Relaxed surfaces of Li7Hf14N18 (C2/m)

Miller indices refer to the conventional cell with roughly a = 5.5 Å, b = 9.5 Å, c = 16.3 Å, beta = 96.5°. A slab's termination, or an adsorbate's site, needn't be the most stable one. Unless it was free, the lattice is the bulk crystal's, which may come from another functional.

A (001) slab (14 Hf, 7 Li and 18 N atoms), relaxed in r2SCAN with the first 21 atoms held:
39
Lattice="5.5388 0 0 2.7695 4.7967 0 0 0 29.8648" pbc="T T F"
Li 1.846 0 6.107
Li 4.616 1.599 6.104
Li 1.846 3.197 6.107
N 2.768 1.599 7.18
N 5.54 3.2 7.18
N 2.77 4.795 7.18
Hf 3.694 0.002 8.29
Hf 6.459 1.599 8.29
Hf 3.694 3.195 8.29
N 1.846 0 9.725
N 4.616 1.599 9.691
N 1.847 3.197 9.725
Hf 3.721 0.049 11.155
Hf 6.405 1.598 11.155
Hf 3.721 3.148 11.155
N 2.751 1.598 12.364
N 5.548 3.213 12.364
N 2.779 4.78 12.364
Li 4.616 1.598 13.682
Hf 1.847 3.197 13.682
Hf 4.616 4.796 13.682
N 0.937 1.598 14.999
N 3.686 3.209 14.999
N 6.456 4.784 14.999
Hf 5.515 0.041 16.21
Hf 2.817 1.598 16.21
Hf 5.515 3.156 16.21
N 1.847 3.197 17.64
N 4.616 4.796 17.64
N 4.616 1.598 17.673
Hf 5.538 0.002 19.076
Hf 2.774 1.598 19.076
Hf 5.538 3.194 19.076
N 0.926 1.598 20.184
N 3.692 3.198 20.185
N 6.462 4.794 20.184
Li 4.616 1.598 21.262
Li 1.847 3.197 21.258
Li 4.616 4.796 21.258

A (001) slab with CO added as an adsorbate (1 C, 42 Hf, 21 Li, 54 N and 1 O atoms), relaxed in r2SCAN with the first 63 atoms held:
119
Lattice="0.0002 9.5934 0 -8.3081 4.7967 0 0 0 29.8648" pbc="T T F"
Li -0.923 1.599 6.104
Li -3.692 3.197 6.107
Li -6.462 4.796 6.107
Li -0.923 4.796 6.107
Li -3.692 6.395 6.104
Li -6.462 7.994 6.107
Li -0.923 7.994 6.107
Li -3.692 9.593 6.107
Li -6.462 11.192 6.104
N -5.538 3.2 7.18
N -2.768 4.795 7.18
N -5.541 6.396 7.18
N -0.002 6.396 7.18
N -8.307 7.996 7.18
N -2.768 7.996 7.18
N -5.538 9.592 7.18
N -2.771 11.192 7.18
N -8.307 14.389 7.18
Hf -1.845 3.195 8.29
Hf -4.614 4.799 8.29
Hf -7.388 6.396 8.29
Hf -1.849 6.396 8.29
Hf -4.614 7.992 8.29
Hf -7.383 9.596 8.29
Hf -1.845 9.596 8.29
Hf -4.618 11.192 8.29
Hf -7.383 12.789 8.29
N -0.923 1.599 9.691
N -3.692 3.197 9.725
N -6.462 4.796 9.725
N -0.923 4.796 9.725
N -3.692 6.395 9.691
N -6.462 7.994 9.725
N -0.923 7.994 9.725
N -3.692 9.593 9.725
N -6.462 11.192 9.691
Hf -1.817 3.148 11.155
Hf -4.587 4.845 11.155
Hf -7.442 6.395 11.155
Hf -1.903 6.395 11.155
Hf -4.587 7.945 11.155
Hf -7.356 9.642 11.155
Hf -1.817 9.642 11.155
Hf -4.672 11.192 11.155
Hf -7.356 12.741 11.155
N -5.529 3.213 12.364
N -2.76 4.78 12.364
N -5.557 6.395 12.364
N -0.018 6.395 12.364
N -8.299 8.01 12.364
N -2.76 8.01 12.364
N -5.529 9.577 12.364
N -2.787 11.192 12.364
N -8.298 14.374 12.364
Li -0.923 1.598 13.682
Hf -3.692 3.197 13.682
Hf -6.462 4.796 13.682
Hf -0.923 4.796 13.682
Li -3.692 6.395 13.682
Hf -6.461 7.994 13.682
Hf -0.923 7.994 13.682
Hf -3.692 9.593 13.682
Li -6.461 11.192 13.682
N -1.852 3.208 15.001
N -4.622 4.784 15
N -7.372 6.395 15.001
N -1.832 6.395 15
N -4.622 8.006 15
N -7.391 9.582 15.001
N -1.852 9.582 15.002
N -4.603 11.192 15.001
N -7.391 12.801 15.001
Hf -0.024 0.042 16.208
Hf -2.72 1.598 16.208
Hf -0.024 3.155 16.208
Hf -2.794 4.84 16.205
Hf -5.488 6.395 16.204
Hf -2.794 7.95 16.205
Hf -5.563 9.636 16.207
Hf -8.258 11.192 16.207
Hf -5.563 12.747 16.207
N -3.694 3.197 17.64
N -6.461 4.794 17.639
N -0.921 4.798 17.64
N -6.461 7.996 17.639
N -0.921 7.992 17.64
N -3.694 9.593 17.64
N -0.923 1.598 17.677
N -3.692 6.395 17.669
N -6.461 11.192 17.669
Hf -0.003 0.005 19.082
Hf -2.763 1.598 19.081
Hf -0.003 3.192 19.082
Hf -2.772 4.802 19.072
Hf -5.532 6.395 19.072
Hf -2.772 7.989 19.072
Hf -5.541 9.596 19.072
Hf -8.304 11.192 19.072
Hf -5.54 12.787 19.072
N -1.85 3.205 20.177
N -4.616 4.795 20.178
N -7.376 6.395 20.176
N -1.844 6.395 20.178
N -4.616 7.996 20.178
N -7.385 9.591 20.185
N -1.85 9.585 20.177
N -4.614 11.192 20.184
N -7.385 12.792 20.185
Li -0.923 1.599 21.299
Li -3.699 3.202 21.252
Li -6.454 4.793 21.252
Li -0.923 4.804 21.253
Li -3.692 6.395 21.262
Li -6.454 7.997 21.253
Li -0.923 7.986 21.253
Li -3.699 9.588 21.252
Li -6.462 11.192 21.263
C -0.921 1.603 23.438
O -0.921 1.603 24.579

A (001) slab with CO added as an adsorbate (1 C, 42 Hf, 21 Li, 54 N and 1 O atoms), relaxed in r2SCAN with the first 63 atoms held:
119
Lattice="0.0002 9.5934 0 -8.3081 4.7967 0 0 0 29.8648" pbc="T T F"
Li -0.923 1.599 6.104
Li -3.692 3.197 6.107
Li -6.462 4.796 6.107
Li -0.923 4.796 6.107
Li -3.692 6.395 6.104
Li -6.462 7.994 6.107
Li -0.923 7.994 6.107
Li -3.692 9.593 6.107
Li -6.462 11.192 6.104
N -5.538 3.2 7.18
N -2.768 4.795 7.18
N -5.541 6.396 7.18
N -0.002 6.396 7.18
N -8.307 7.996 7.18
N -2.768 7.996 7.18
N -5.538 9.592 7.18
N -2.771 11.192 7.18
N -8.307 14.389 7.18
Hf -1.845 3.195 8.29
Hf -4.614 4.799 8.29
Hf -7.388 6.396 8.29
Hf -1.849 6.396 8.29
Hf -4.614 7.992 8.29
Hf -7.383 9.596 8.29
Hf -1.845 9.596 8.29
Hf -4.618 11.192 8.29
Hf -7.383 12.789 8.29
N -0.923 1.599 9.691
N -3.692 3.197 9.725
N -6.462 4.796 9.725
N -0.923 4.796 9.725
N -3.692 6.395 9.691
N -6.462 7.994 9.725
N -0.923 7.994 9.725
N -3.692 9.593 9.725
N -6.462 11.192 9.691
Hf -1.817 3.148 11.155
Hf -4.587 4.845 11.155
Hf -7.442 6.395 11.155
Hf -1.903 6.395 11.155
Hf -4.587 7.945 11.155
Hf -7.356 9.642 11.155
Hf -1.817 9.642 11.155
Hf -4.672 11.192 11.155
Hf -7.356 12.741 11.155
N -5.529 3.213 12.364
N -2.76 4.78 12.364
N -5.557 6.395 12.364
N -0.018 6.395 12.364
N -8.299 8.01 12.364
N -2.76 8.01 12.364
N -5.529 9.577 12.364
N -2.787 11.192 12.364
N -8.298 14.374 12.364
Li -0.923 1.598 13.682
Hf -3.692 3.197 13.682
Hf -6.462 4.796 13.682
Hf -0.923 4.796 13.682
Li -3.692 6.395 13.682
Hf -6.461 7.994 13.682
Hf -0.923 7.994 13.682
Hf -3.692 9.593 13.682
Li -6.461 11.192 13.682
N -1.854 3.21 15.002
N -4.62 4.786 15.003
N -7.372 6.398 15.001
N -1.833 6.394 15.004
N -4.622 8.005 15
N -7.391 9.581 15
N -1.853 9.583 15.001
N -4.601 11.192 15.001
N -7.392 12.802 14.998
Hf -0.024 0.044 16.204
Hf -2.719 1.599 16.207
Hf -0.026 3.155 16.209
Hf -2.794 4.84 16.213
Hf -5.489 6.395 16.208
Hf -2.794 7.951 16.205
Hf -5.564 9.637 16.205
Hf -8.257 11.193 16.207
Hf -5.566 12.748 16.202
N -3.69 3.197 17.641
N -6.465 4.797 17.634
N -0.921 4.793 17.643
N -6.464 7.996 17.64
N -0.92 7.996 17.638
N -3.693 9.595 17.639
N -0.921 1.599 17.67
N -3.693 6.396 17.674
N -6.462 11.19 17.669
Hf -2.768 1.602 19.078
Hf -0.002 3.192 19.076
Hf -2.771 4.802 19.093
Hf -5.532 6.393 19.079
Hf -2.775 7.988 19.072
Hf -5.539 9.601 19.074
Hf -0.004 9.593 19.061
Hf -8.303 11.192 19.078
Hf -5.538 12.786 19.066
N -1.841 3.194 20.189
N -4.632 4.793 20.163
N -7.384 6.392 20.194
N -1.834 6.404 20.168
N -4.62 8 20.179
N -7.381 9.591 20.195
N -1.848 9.591 20.178
N -4.615 11.193 20.18
N -7.385 12.793 20.182
Li -0.923 1.57 21.238
Li -6.476 4.78 21.233
Li -6.451 7.997 21.223
Li -0.942 8.008 21.246
Li -6.437 11.208 21.244
Li -3.698 3.244 21.269
Li -0.913 4.783 21.255
Li -3.668 6.359 21.324
Li -3.684 9.591 21.254
C -2.592 5.38 22.881
O -1.63 4.962 23.387

A (001) slab with CO added as an adsorbate (1 C, 42 Hf, 21 Li, 54 N and 1 O atoms), relaxed in r2SCAN with the first 63 atoms held:
119
Lattice="0.0002 9.5934 0 -8.3081 4.7967 0 0 0 29.8648" pbc="T T F"
Li -0.923 1.599 6.104
Li -3.692 3.197 6.107
Li -6.462 4.796 6.107
Li -0.923 4.796 6.107
Li -3.692 6.395 6.104
Li -6.462 7.994 6.107
Li -0.923 7.994 6.107
Li -3.692 9.593 6.107
Li -6.462 11.192 6.104
N -5.538 3.2 7.18
N -2.768 4.795 7.18
N -5.541 6.396 7.18
N -0.002 6.396 7.18
N -8.307 7.996 7.18
N -2.768 7.996 7.18
N -5.538 9.592 7.18
N -2.771 11.192 7.18
N -8.307 14.389 7.18
Hf -1.845 3.195 8.29
Hf -4.614 4.799 8.29
Hf -7.388 6.396 8.29
Hf -1.849 6.396 8.29
Hf -4.614 7.992 8.29
Hf -7.383 9.596 8.29
Hf -1.845 9.596 8.29
Hf -4.618 11.192 8.29
Hf -7.383 12.789 8.29
N -0.923 1.599 9.691
N -3.692 3.197 9.725
N -6.462 4.796 9.725
N -0.923 4.796 9.725
N -3.692 6.395 9.691
N -6.462 7.994 9.725
N -0.923 7.994 9.725
N -3.692 9.593 9.725
N -6.462 11.192 9.691
Hf -1.817 3.148 11.155
Hf -4.587 4.845 11.155
Hf -7.442 6.395 11.155
Hf -1.903 6.395 11.155
Hf -4.587 7.945 11.155
Hf -7.356 9.642 11.155
Hf -1.817 9.642 11.155
Hf -4.672 11.192 11.155
Hf -7.356 12.741 11.155
N -5.529 3.213 12.364
N -2.76 4.78 12.364
N -5.557 6.395 12.364
N -0.018 6.395 12.364
N -8.299 8.01 12.364
N -2.76 8.01 12.364
N -5.529 9.577 12.364
N -2.787 11.192 12.364
N -8.298 14.374 12.364
Li -0.923 1.598 13.682
Hf -3.692 3.197 13.682
Hf -6.462 4.796 13.682
Hf -0.923 4.796 13.682
Li -3.692 6.395 13.682
Hf -6.461 7.994 13.682
Hf -0.923 7.994 13.682
Hf -3.692 9.593 13.682
Li -6.461 11.192 13.682
N -1.852 3.207 15
N -4.621 4.785 15.001
N -7.373 6.394 15
N -1.832 6.395 15.002
N -4.622 8.006 15.002
N -7.39 9.583 14.999
N -1.852 9.583 15.004
N -4.602 11.191 15.002
N -7.391 12.802 15.002
Hf -0.023 0.043 16.208
Hf -2.719 1.6 16.208
Hf -0.023 3.155 16.206
Hf -2.793 4.837 16.208
Hf -5.49 6.394 16.208
Hf -2.794 7.949 16.201
Hf -5.565 9.635 16.208
Hf -8.257 11.19 16.208
Hf -5.562 12.749 16.205
N -3.693 3.197 17.636
N -6.462 4.795 17.636
N -0.921 4.796 17.638
N -6.463 7.996 17.638
N -0.919 7.994 17.64
N -3.694 9.597 17.64
N -0.921 1.601 17.67
N -3.694 6.393 17.672
N -6.461 11.192 17.67
Hf -0.002 3.196 19.07
Hf -2.774 4.805 19.08
Hf -5.529 6.396 19.08
Hf -2.771 7.991 19.059
Hf -5.535 9.599 19.082
Hf -0.002 9.593 19.083
Hf -8.305 11.198 19.082
Hf -2.769 11.19 19.082
Hf -5.54 12.789 19.076
N -1.846 3.2 20.183
N -4.617 4.794 20.179
N -7.383 6.397 20.183
N -1.842 6.393 20.171
N -4.619 7.997 20.172
N -7.386 9.592 20.183
N -1.845 9.596 20.169
N -4.614 11.195 20.179
N -7.383 12.794 20.178
Li -0.919 1.606 21.256
Li -3.694 3.199 21.255
Li -6.46 4.797 21.255
Li -0.92 4.792 21.251
Li -3.64 6.484 21.3
Li -6.467 7.995 21.251
Li -1.03 7.995 21.302
Li -3.641 9.507 21.298
Li -6.461 11.194 21.261
C -2.728 7.989 23.12
O -2.742 7.987 24.272
